Relaxed structures from a DFT study of an O vacancy near the interface of amorphous Al2O3 on amorphous InGaZn4O7

They can include metastable forms and reference structures, such as a clean host or a free molecule. Learned potentials proposed many of the starting structures, and made any amorphous part.

A periodic cell (Al52Ga11In11O154Zn44, charge +1, net moment 1 μB), relaxed in r2SCAN:
272
Lattice="11 0 0 0 11 0 0 0 25.5228" pbc="T T T"
Zn 0.403 0.96 0.117
Zn 2.522 6.773 0.082
Al 3.672 1.31 0.151
Al 10.67 4.369 0.203
O 2.292 0.279 0.293
Zn 5.009 8.459 0.328
O 5.508 4.189 0.408
In 7.434 5.633 0.534
Ga 6.648 0.503 0.6
O 7.294 9.813 0.605
Zn 3.376 4.01 0.684
O 3.145 8.698 0.708
Zn 10.226 7.235 0.879
O 5.973 7.191 1.437
Zn 8.635 2.28 1.459
O 2.869 5.589 1.59
O 3.945 2.069 1.727
O 10.403 1.474 1.77
O 10.836 4.382 1.987
O 7.776 3.953 2.055
O 0.709 7.559 2.121
In 7.705 8.376 2.138
O 6.879 1.377 2.169
O 8.753 6.5 2.236
Zn 4.415 6.493 2.45
In 5.764 3.237 2.454
Zn 1.235 5.691 2.617
Zn 2.305 8.835 2.574
Zn 10.706 10.871 2.853
O 9.498 9.316 2.985
Ga 2.995 0.958 3.053
Zn 0.298 2.75 3.12
O 1.66 10.624 3.055
O 4.832 4.886 3.426
In 8.939 4.839 3.605
O 3.743 7.926 3.613
O 4.407 0.014 3.736
Zn 10.554 7.796 3.72
O 6.92 9.539 3.652
O 2.128 2.448 3.772
Zn 6.335 0.589 3.88
Zn 5.192 8.994 4.44
O 5.511 2.466 4.459
O 1.879 5.489 4.478
Ga 8.632 9.995 4.625
O 10.189 3.38 4.653
O 10.284 0.151 4.805
In 3.328 3.876 4.765
Zn 5.696 5.791 4.934
O 9.894 6.319 4.951
O 0.956 8.401 4.955
Zn 2.606 7.291 5.115
O 7.547 5.038 5.24
Zn 1.045 10.357 5.288
O 7.666 0.409 5.369
Zn 4.359 0.652 5.637
O 6.377 7.425 5.6
In 0.314 4.838 5.78
O 8.965 8.647 5.832
Zn 9.454 1.579 5.909
Ga 8.15 6.875 5.935
O 2.515 0.328 6.135
In 6.484 3.27 6.204
O 4.64 4.65 6.152
O 5.005 9.811 6.198
O 1.853 3.611 6.652
In 10.778 8.025 6.737
O 3.326 7.729 6.843
Zn 6.63 10.806 6.928
Zn 1.56 1.676 7.023
O 5.454 1.478 7.073
O 8.245 2.49 7.128
Zn 5.411 8.18 7.26
Zn 2.973 9.657 7.331
O 0.597 6.199 7.438
O 0.876 9.601 7.443
O 10.749 1.51 7.583
O 8.781 6.9 7.749
Zn 4.718 5.119 8.03
O 6.292 4.043 8.237
Zn 2.402 6.815 8.23
O 6.754 9.581 8.41
Zn 9.742 2.896 8.523
Ga 2.009 3.858 8.521
Zn 4.271 1.208 8.579
O 5.634 6.763 8.554
Zn 0.107 10.891 8.651
Zn 7.034 2.334 8.775
O 2.609 2.149 8.911
Zn 7.333 5.635 8.873
O 3.899 10.323 8.933
Zn 10.278 5.734 8.955
O 3.143 5.137 9.162
In 8.362 8.52 9.185
O 8.829 4.481 9.345
O 0.432 4.02 9.418
O 9.568 10.147 9.678
O 5.733 1.391 9.942
O 2.389 7.743 9.86
O 8.605 2.043 10.058
Zn 5.718 10.234 10.072
O 10.46 7.162 10.256
O 1.201 10.991 10.276
O 7.556 7.077 10.449
Zn 5.547 7.29 10.403
In 2.876 9.623 10.679
Ga 8.603 0.375 10.805
In 2.19 1.715 10.988
Ga 8.464 3.681 11.091
Ga 1.106 7.271 11.053
Zn 3.501 5.12 11.214
O 6.645 3.911 11.343
O 4.792 8.851 11.259
O 7.238 10.315 11.308
Ga 5.466 2.477 11.383
Zn 0.445 4.4 11.371
Zn 10.826 9.994 11.406
O 3.769 3.202 11.599
Zn 9.018 6.947 11.739
O 3.512 0.323 11.826
O 9.642 4.94 11.837
O 1.73 5.776 12.046
O 4.971 6.139 11.951
O 1.218 8.816 12.052
O 9.793 0.41 12.197
O 0.763 2.667 12.178
O 9.424 8.631 12.68
Zn 6.513 5.312 12.755
O 8.482 2.634 12.865
Zn 4.77 7.839 12.975
Zn 7.781 9.589 13.011
O 5.679 1.612 13.123
Ga 10.209 1.978 13.126
Al 4.16 0.536 13.419
O 8.032 6.22 13.626
Zn 0.049 8.572 13.688
Zn 9.692 5.264 13.78
Zn 4.322 3.287 13.94
O 3.036 7.527 13.857
Al 2.026 6.072 13.985
Ga 7.144 2.421 14.096
Zn 1.605 2.662 14.136
O 6.357 8.291 14.137
O 2.739 4.431 14.216
O 0.247 6.649 14.227
O 3.242 1.664 14.32
O 6.217 4.068 14.316
O 4.267 9.983 14.331
O 0.222 1.232 14.423
O 10.52 3.7 14.387
O 7.241 10.616 14.608
Al 2.896 8.918 14.908
O 1.269 9.609 14.852
Al 7.613 7.3 14.977
Al 5.823 9.73 15.25
Al 0.384 10.978 15.555
O 7.819 1.879 15.758
O 9.073 7.799 15.876
Al 8.162 0.173 15.97
Al 5.925 4.742 16.031
O 4.406 5.7 15.976
O 1.871 6.02 15.995
Al 0.207 6.683 16.044
O 9.737 10.396 15.988
O 4.61 3.252 16.116
Al 10.746 3.744 16.099
Al 3.002 4.431 16.097
O 1.5 3.265 16.241
O 6.924 6.332 16.281
O 5.343 0.135 16.565
O 10.111 5.393 16.582
O 3.244 8.407 16.555
O 6.439 8.903 16.715
Al 4.842 1.777 17.03
O 7.395 4.117 17.01
Al 9.749 8.943 17.004
O 0.906 0.528 17.066
O 0.347 8.165 17.059
O 9.863 2.827 17.259
Al 3.54 6.5 17.34
Al 1.626 1.995 17.483
Al 7.976 2.494 17.534
Al 8.496 5.424 17.471
O 7.78 0.059 17.745
Al 6.447 7.47 17.814
Al 1.944 8.616 17.752
O 3.302 1.545 17.908
O 3.132 4.709 17.9
Al 6.12 10.262 17.983
O 6.148 2.292 18.178
O 5.033 6.573 18.426
O 7.821 6.641 18.613
O 2.455 7.183 18.575
O 9.491 9.39 18.735
O 2.181 10.004 18.765
O 1.11 2.937 18.891
Al 10.216 3.127 19.081
O 9.172 4.604 19.066
O 5.982 8.833 19.075
Al 3.325 0.3 19.16
O 8.814 1.918 19.178
Al 8.963 0.136 19.287
O 5.073 0.109 19.364
Al 2.477 4.136 19.384
Al 5.709 3.11 19.643
O 6.419 4.699 19.997
O 1.215 5.304 20.039
Al 8.12 5.545 20.134
Al 5.165 5.944 20.07
O 0.677 8.309 20.082
Al 9.949 8.371 20.127
O 3.921 3.17 20.17
Al 2.068 6.968 20.275
Al 1.178 10.086 20.334
O 10.678 0.364 20.376
Al 4.967 8.651 20.512
O 7.704 10.721 20.532
O 2.46 0.397 20.681
O 3.556 5.696 20.706
O 9.197 6.918 20.709
Al 6.082 0.367 20.89
O 10.647 3.23 20.936
O 3.217 8.418 20.88
O 5.997 2.117 21.084
O 5.846 7.187 21.155
Al 0.643 4.585 21.495
Al 10.711 1.64 21.647
O 9.639 9.357 21.574
O 5.343 9.907 21.696
Al 4.465 2.696 21.866
O 8.228 5.181 22.138
Al 8.007 9.829 22.054
O 1.741 6.641 22.221
O 1.213 9.769 22.194
Al 2.459 0.246 22.426
O 2.072 4.002 22.429
Al 8.909 6.865 22.435
Al 3.298 5.506 22.552
O 4.036 1.165 22.668
O 4.754 4.202 22.734
Al 2.715 8.309 22.657
O 1.134 1.463 22.797
O 9.307 2.158 22.844
O 7.638 8.14 22.814
O 6.848 0.273 22.884
O 10.673 5.119 22.866
O 4.101 7.212 23.032
Al 5.859 7.425 23.01
Al 9.199 4.067 23.153
Al 10.638 9.449 23.174
O 10.224 7.674 23.337
Al 5.092 10.603 23.425
O 3.275 9.95 23.543
Al 0.573 6.61 23.642
Al 8.268 0.989 23.7
O 8.878 10.234 23.731
Al 1.725 2.884 23.763
O 6.301 6.112 24.177
O 1.708 8.004 24.228
O 5.853 8.96 24.171
Al 5.074 4.858 24.355
O 3.342 5.359 24.463
Al 7.733 8.941 24.619
O 0.345 10.165 24.7
O 3.139 2.686 24.762
O 9.031 4.417 24.928
O 0.442 2.978 24.963
Al 2.086 9.651 25.041
O 5.09 0.416 25.122
O 7.912 1.563 25.263
O 0.406 5.939 25.297
O 8.517 7.62 25.49

A periodic cell (Al52Ga11In11O154Zn44), relaxed in r2SCAN:
272
Lattice="11 0 0 0 11 0 0 0 25.5228" pbc="T T T"
O 2.263 0.299 0.065
Zn 0.356 0.91 0.119
Al 3.675 1.312 0.076
Al 10.61 4.513 0.095
Zn 2.642 6.747 0.085
O 8.645 7.747 0.271
Zn 10.604 7.911 0.331
Zn 5.172 8.671 0.304
Ga 6.751 0.486 0.46
O 5.319 3.984 0.5
O 7.013 9.693 0.583
Zn 3.257 3.996 0.743
O 3.282 8.765 0.737
In 7.599 5.785 0.79
Zn 8.644 2.302 1.422
O 5.994 7.15 1.371
O 2.847 5.606 1.648
O 3.879 1.96 1.723
O 10.428 1.497 1.802
O 10.777 4.456 1.923
O 0.693 7.689 2.007
O 6.889 1.335 2.095
O 7.774 3.952 2.112
In 7.724 8.464 2.153
In 5.746 3.174 2.415
Zn 4.453 6.497 2.397
Zn 1.124 5.799 2.483
Zn 2.322 8.852 2.521
O 8.59 6.59 2.658
Zn 10.707 10.911 2.887
Zn 0.306 2.847 3.034
O 9.476 9.399 3.023
O 1.66 10.642 3.026
Ga 2.987 0.959 3.057
O 4.838 4.88 3.414
Zn 10.423 7.717 3.547
O 3.745 7.914 3.594
In 8.882 4.812 3.707
O 6.894 9.556 3.698
O 4.385 0.014 3.783
Zn 6.338 0.573 3.82
O 2.113 2.476 3.766
O 5.576 2.443 4.423
O 1.806 5.515 4.407
Zn 5.161 8.993 4.439
O 10.211 3.411 4.633
In 3.282 3.947 4.684
Ga 8.621 10.002 4.661
O 0.874 8.38 4.833
O 10.28 0.16 4.853
Zn 5.683 5.765 4.926
Zn 2.55 7.31 5.045
O 9.886 6.336 5.078
O 7.517 5.014 5.337
Zn 1.03 10.315 5.266
O 7.651 0.416 5.395
Zn 4.335 0.633 5.646
O 6.335 7.4 5.612
In 0.313 4.852 5.765
O 8.894 8.665 5.894
Zn 9.42 1.529 5.969
Ga 8.106 6.874 5.964
O 2.478 0.313 6.127
O 4.588 4.612 6.128
In 6.45 3.237 6.203
O 4.966 9.782 6.218
O 1.801 3.615 6.645
In 10.753 7.974 6.623
O 3.258 7.706 6.796
Zn 6.598 10.782 6.922
Zn 1.529 1.671 7.002
O 5.415 1.463 7.065
O 8.227 2.493 7.15
Zn 5.368 8.156 7.258
Zn 2.948 9.637 7.318
O 0.56 6.187 7.444
O 0.839 9.545 7.393
O 10.73 1.494 7.606
O 8.715 6.876 7.779
Zn 4.672 5.105 8.005
O 6.247 4.036 8.228
Zn 2.357 6.816 8.214
O 6.723 9.572 8.413
Ga 1.97 3.851 8.514
Zn 4.242 1.202 8.585
Zn 9.729 2.882 8.555
O 5.579 6.749 8.554
Zn 0.098 10.837 8.62
Zn 7.011 2.349 8.793
O 2.567 2.136 8.876
Zn 7.295 5.625 8.869
O 3.862 10.315 8.922
Zn 10.231 5.738 8.957
O 3.101 5.137 9.138
In 8.334 8.513 9.183
O 0.393 4.014 9.412
O 8.79 4.473 9.358
O 9.544 10.139 9.653
O 2.358 7.739 9.846
O 5.706 1.39 9.94
O 8.574 2.042 10.067
Zn 5.692 10.231 10.071
O 10.434 7.158 10.259
O 1.176 10.974 10.253
O 7.524 7.073 10.45
Zn 5.519 7.277 10.406
In 2.852 9.614 10.676
Ga 8.586 0.366 10.791
In 2.154 1.705 10.971
Ga 8.433 3.681 11.11
Ga 1.083 7.266 11.052
Zn 3.471 5.114 11.225
O 4.768 8.847 11.25
O 7.224 10.303 11.291
Ga 5.421 2.481 11.385
O 6.612 3.909 11.352
Zn 0.416 4.403 11.375
Zn 10.797 9.977 11.399
O 3.716 3.19 11.508
Zn 8.988 6.947 11.749
O 3.493 0.32 11.808
O 9.615 4.942 11.845
O 1.707 5.773 12.04
O 4.944 6.137 11.955
O 1.209 8.815 12.041
O 9.784 0.418 12.171
O 0.733 2.665 12.157
O 9.426 8.65 12.647
Zn 6.484 5.314 12.774
O 8.469 2.64 12.871
Zn 4.753 7.849 12.982
Zn 7.767 9.582 13.002
O 5.646 1.626 13.122
Ga 10.194 1.974 13.121
Al 4.128 0.534 13.409
O 8.017 6.236 13.62
Zn 0.038 8.59 13.692
Zn 9.674 5.271 13.796
O 3.023 7.527 13.866
Zn 4.318 3.27 14.039
Al 2.009 6.072 14.013
Ga 7.128 2.423 14.105
Zn 1.576 2.683 14.149
O 6.369 8.329 14.094
O 2.733 4.431 14.214
O 0.224 6.67 14.213
O 3.203 1.661 14.292
O 6.206 4.074 14.331
O 4.253 9.981 14.322
O 0.205 1.228 14.409
O 10.539 3.721 14.395
O 7.25 10.652 14.579
O 1.269 9.622 14.839
Al 2.886 8.913 14.931
Al 7.594 7.32 14.983
Al 5.827 9.768 15.229
Al 0.382 10.986 15.559
O 7.834 1.9 15.749
O 9.073 7.808 15.864
Al 8.175 0.189 15.955
O 4.362 5.695 16
O 1.823 6.009 15.975
Al 0.175 6.717 16.038
O 9.739 10.39 15.976
O 4.588 3.251 16.125
Al 10.764 3.775 16.115
Al 2.974 4.444 16.131
Al 5.917 4.781 16.051
O 6.827 6.383 16.24
O 1.504 3.262 16.252
O 5.356 0.156 16.519
O 10.117 5.415 16.596
O 3.211 8.395 16.578
O 6.435 8.918 16.676
Al 4.832 1.772 17.045
O 7.412 4.162 17
Al 9.732 8.947 17.027
O 0.901 0.552 17.06
O 0.34 8.186 17.058
O 9.857 2.884 17.264
Al 3.53 6.511 17.388
Al 1.618 2.008 17.526
Al 7.977 2.522 17.529
Al 8.57 5.375 17.568
O 7.79 0.053 17.71
Al 6.461 7.48 17.794
Al 1.924 8.619 17.798
O 3.293 1.529 17.911
O 3.102 4.728 17.931
Al 6.139 10.266 17.948
O 6.145 2.322 18.15
O 5.024 6.624 18.427
O 7.83 6.638 18.584
O 2.417 7.178 18.616
O 9.485 9.389 18.744
O 2.192 10.006 18.79
O 1.098 2.973 18.908
O 8.805 1.928 19.125
Al 10.204 3.118 19.134
O 9.184 4.62 19.133
O 6.057 8.851 19.055
Al 3.344 0.288 19.177
O 5.106 0.121 19.28
Al 9.004 0.152 19.251
Al 2.465 4.188 19.456
Al 5.672 3.124 19.622
O 6.386 4.699 19.94
O 1.182 5.312 20.13
Al 5.173 5.961 20.056
O 10.764 0.344 20.2
O 3.876 3.117 20.165
Al 8.115 5.625 20.187
O 0.694 8.36 20.183
Al 9.934 8.474 20.227
Al 2.06 6.986 20.339
Al 1.186 10.118 20.387
Al 5.107 8.663 20.539
O 7.781 10.849 20.534
O 2.526 0.373 20.723
O 3.573 5.618 20.675
O 9.245 6.979 20.714
Al 6.138 0.364 20.795
O 3.358 8.384 20.915
O 5.968 2.097 21.031
O 10.607 3.117 20.982
O 5.966 7.169 21.117
Al 0.462 4.551 21.523
Al 10.764 1.487 21.609
O 9.632 9.472 21.646
O 5.373 10.003 21.639
Al 4.444 2.605 21.834
O 8.125 5.247 21.997
O 1.939 6.727 22.222
Al 8.405 10.62 22.235
O 1.108 9.979 22.308
Al 2.473 0.241 22.481
O 9.302 1.184 22.538
O 1.919 4.102 22.518
Al 3.32 5.419 22.549
Al 9.215 6.698 22.473
O 4.026 1.163 22.746
O 4.665 4.082 22.743
O 10.614 5.494 22.698
Al 3.032 8.186 22.712
O 1.169 1.503 22.811
O 6.857 0.46 22.955
O 4.333 7 23.037
Al 6.1 7.192 22.988
O 7.83 7.568 23.195
Al 10.574 9.505 23.275
Al 5.196 10.607 23.366
Al 7.925 1.867 23.517
Al 7.825 4.425 23.514
O 10.393 7.767 23.468
O 3.376 9.875 23.496
Al 0.725 6.651 23.565
Al 1.623 2.918 23.796
O 8.88 9.994 23.892
O 5.946 8.874 24.006
O 6.465 5.592 24.14
O 1.942 7.96 24.239
Al 5.006 4.61 24.419
O 3.376 5.314 24.503
Al 7.8 8.789 24.55
O 3.041 2.724 24.807
O 0.3 3.012 24.958
O 8.92 4.753 25.016
Al 2.187 9.597 25.016
O 0.321 9.841 25.006
O 5.112 0.411 25.095
O 0.545 5.97 25.22
O 8.089 1.505 25.253

A periodic cell (Al52Ga11In11O154Zn44, charge +1, net moment 1 μB), relaxed in r2SCAN:
272
Lattice="11 0 0 0 11 0 0 0 25.5228" pbc="T T T"
O 2.261 0.306 0.001
Al 3.672 1.317 0.056
Al 10.615 4.507 0.108
Zn 2.631 6.748 0.097
Zn 0.378 0.894 0.155
O 8.644 7.731 0.27
Zn 5.17 8.668 0.289
Zn 10.606 7.908 0.37
Ga 6.722 0.496 0.482
O 5.326 3.999 0.507
O 7.045 9.713 0.559
O 3.283 8.769 0.725
Zn 3.25 3.965 0.796
In 7.576 5.776 0.859
O 5.974 7.162 1.358
Zn 8.645 2.29 1.491
O 2.837 5.6 1.648
O 3.874 1.968 1.704
O 10.416 1.49 1.8
O 10.771 4.453 1.924
O 0.695 7.686 2.033
O 6.896 1.334 2.105
O 7.773 3.948 2.133
In 7.727 8.476 2.15
In 5.742 3.183 2.431
Zn 4.437 6.505 2.409
Zn 1.12 5.798 2.507
Zn 2.333 8.865 2.525
O 8.53 6.579 2.666
O 1.669 10.662 2.936
Zn 10.731 10.9 2.904
Zn 0.3 2.849 3.047
O 9.48 9.398 3.013
Ga 2.984 0.97 3.057
O 4.829 4.887 3.418
Zn 10.445 7.746 3.594
O 3.74 7.924 3.598
O 2.116 2.494 3.75
In 8.875 4.82 3.739
O 6.889 9.574 3.681
O 4.379 0.035 3.787
Zn 6.327 0.587 3.848
O 5.606 2.457 4.418
O 1.804 5.525 4.415
Zn 5.177 8.978 4.452
O 10.207 3.408 4.638
Ga 8.613 10.011 4.649
In 3.27 3.955 4.709
O 10.274 0.167 4.846
Zn 5.676 5.766 4.937
O 0.866 8.391 4.874
O 9.89 6.331 5.064
Zn 2.543 7.329 5.058
O 7.652 0.418 5.399
O 7.513 5.029 5.36
Zn 0.967 10.307 5.373
O 6.322 7.412 5.603
Zn 4.314 0.61 5.66
In 0.312 4.851 5.774
O 8.897 8.657 5.851
Zn 9.416 1.532 5.977
Ga 8.092 6.889 5.966
O 2.46 0.302 6.138
O 4.591 4.611 6.137
In 6.448 3.237 6.219
O 4.973 9.784 6.216
O 1.81 3.616 6.641
In 10.721 7.957 6.67
O 3.259 7.716 6.805
Zn 6.597 10.791 6.931
Zn 1.541 1.675 7.027
O 5.402 1.464 7.053
O 8.225 2.492 7.158
Zn 5.371 8.168 7.271
Zn 2.939 9.632 7.34
O 0.81 9.547 7.407
O 0.566 6.174 7.452
O 10.732 1.496 7.602
O 8.747 6.914 7.77
Zn 4.677 5.106 8.016
O 6.248 4.035 8.237
Zn 2.362 6.815 8.219
O 6.724 9.57 8.412
Ga 1.975 3.858 8.516
O 5.593 6.749 8.549
Zn 4.25 1.207 8.59
Zn 9.737 2.884 8.56
Zn 0.093 10.851 8.64
Zn 7.025 2.357 8.809
O 2.574 2.142 8.875
Zn 7.298 5.627 8.882
O 3.862 10.321 8.924
Zn 10.239 5.735 8.973
O 3.104 5.142 9.142
In 8.333 8.526 9.213
O 0.397 4.009 9.414
O 8.794 4.477 9.352
O 9.549 10.149 9.665
O 2.354 7.749 9.842
O 5.716 1.389 9.939
O 8.588 2.046 10.073
Zn 5.694 10.233 10.074
O 10.435 7.168 10.257
O 1.18 10.981 10.261
Zn 5.52 7.277 10.404
O 7.527 7.065 10.451
In 2.855 9.617 10.683
Ga 8.591 0.372 10.804
In 2.162 1.709 10.973
Ga 8.441 3.684 11.114
Ga 1.085 7.273 11.053
Zn 3.474 5.115 11.227
O 4.771 8.847 11.246
O 6.618 3.911 11.343
O 7.238 10.286 11.28
Ga 5.427 2.482 11.383
Zn 0.427 4.402 11.38
Zn 10.804 9.986 11.414
O 3.723 3.192 11.512
O 3.503 0.325 11.805
O 9.626 4.946 11.839
Zn 8.994 6.945 11.752
O 1.712 5.778 12.038
O 4.947 6.138 11.95
O 1.215 8.818 12.046
O 9.781 0.417 12.19
O 0.74 2.664 12.16
O 9.433 8.645 12.65
Zn 6.488 5.314 12.766
O 8.473 2.645 12.868
Zn 4.755 7.847 12.977
Zn 7.775 9.577 12.999
O 5.655 1.624 13.116
Ga 10.199 1.981 13.128
Al 4.136 0.535 13.407
O 8.021 6.23 13.615
Zn 0.043 8.584 13.696
Zn 9.681 5.273 13.793
O 3.029 7.527 13.865
Zn 4.322 3.273 14.025
Al 2.018 6.072 14.007
Ga 7.131 2.425 14.097
Zn 1.587 2.681 14.143
O 6.37 8.319 14.089
O 2.737 4.432 14.215
O 0.236 6.663 14.219
O 3.215 1.662 14.295
O 6.206 4.074 14.324
O 4.255 9.979 14.313
O 0.216 1.233 14.414
O 10.537 3.716 14.385
O 7.252 10.643 14.572
O 1.272 9.619 14.843
Al 2.89 8.914 14.926
Al 7.596 7.314 14.973
Al 5.827 9.761 15.214
Al 0.389 10.986 15.557
O 7.833 1.896 15.742
Al 8.179 0.187 15.941
O 9.064 7.812 15.859
Al 5.918 4.772 16.043
O 4.375 5.697 16
O 1.844 6.013 15.987
Al 0.193 6.704 16.042
O 9.744 10.393 15.971
O 4.592 3.252 16.123
Al 10.761 3.768 16.104
Al 2.984 4.441 16.128
O 1.504 3.267 16.249
O 6.855 6.367 16.246
O 5.355 0.157 16.508
O 10.114 5.411 16.582
O 3.216 8.397 16.575
O 6.415 8.908 16.667
Al 4.831 1.771 17.037
O 7.404 4.148 16.998
Al 9.737 8.945 17.01
O 0.902 0.545 17.064
O 0.34 8.177 17.058
O 9.86 2.871 17.254
Al 3.527 6.512 17.376
Al 1.614 2.008 17.515
Al 7.978 2.516 17.519
Al 8.55 5.387 17.531
O 7.788 0.046 17.699
Al 6.459 7.479 17.787
Al 1.926 8.617 17.785
O 3.29 1.533 17.906
O 3.113 4.723 17.931
Al 6.133 10.259 17.924
O 6.143 2.311 18.158
O 5.021 6.634 18.428
O 7.823 6.635 18.583
O 2.419 7.179 18.612
O 9.486 9.383 18.73
O 2.184 9.997 18.791
O 1.096 2.966 18.908
O 8.807 1.923 19.119
Al 10.201 3.119 19.113
O 9.179 4.616 19.106
O 6.069 8.858 19.052
Al 9.003 0.147 19.221
Al 3.327 0.288 19.163
O 5.089 0.112 19.261
Al 2.461 4.177 19.444
Al 5.671 3.125 19.621
O 6.386 4.7 19.949
O 1.187 5.308 20.125
Al 5.172 5.966 20.05
O 10.762 0.33 20.197
O 3.877 3.114 20.169
Al 8.113 5.61 20.154
O 0.693 8.349 20.191
Al 9.936 8.457 20.198
Al 2.063 6.98 20.331
Al 1.187 10.107 20.381
Al 5.104 8.67 20.522
O 7.777 10.853 20.514
O 2.524 0.366 20.722
Al 6.124 0.364 20.74
O 3.582 5.617 20.684
O 9.237 6.963 20.696
O 3.361 8.384 20.916
O 5.972 2.094 21.04
O 10.598 3.12 20.975
O 5.968 7.179 21.116
Al 0.466 4.548 21.515
Al 10.789 1.489 21.581
O 9.626 9.441 21.629
O 5.391 10.011 21.627
Al 4.433 2.6 21.831
O 8.148 5.199 21.987
O 1.937 6.722 22.219
Al 8.402 10.58 22.182
O 1.098 9.985 22.312
Al 9.246 6.717 22.444
Al 2.468 0.238 22.481
O 9.31 1.18 22.514
O 1.922 4.095 22.508
Al 3.314 5.415 22.543
O 10.613 5.488 22.699
Al 3.031 8.175 22.708
O 4.025 1.157 22.751
O 1.17 1.509 22.801
O 4.677 4.063 22.763
O 6.866 0.45 22.964
O 4.334 6.995 23.045
Al 6.087 7.222 22.972
O 7.836 7.52 23.207
Al 10.582 9.502 23.271
O 10.397 7.768 23.445
Al 5.183 10.605 23.352
Al 7.983 1.71 23.536
O 3.381 9.861 23.481
Al 7.844 4.608 23.567
Al 0.727 6.65 23.57
Al 1.623 2.92 23.795
O 8.873 10.003 23.867
O 5.963 8.873 23.99
O 6.438 5.579 24.147
O 1.939 7.953 24.236
Al 4.954 4.62 24.439
O 3.336 5.32 24.494
Al 7.811 8.78 24.55
O 3.046 2.743 24.806
O 0.292 3.016 24.95
O 8.895 4.716 25.025
Al 2.183 9.588 25.007
O 0.311 9.825 25.015
O 5.108 0.409 25.086
O 0.508 5.983 25.226
O 7.997 1.634 25.259
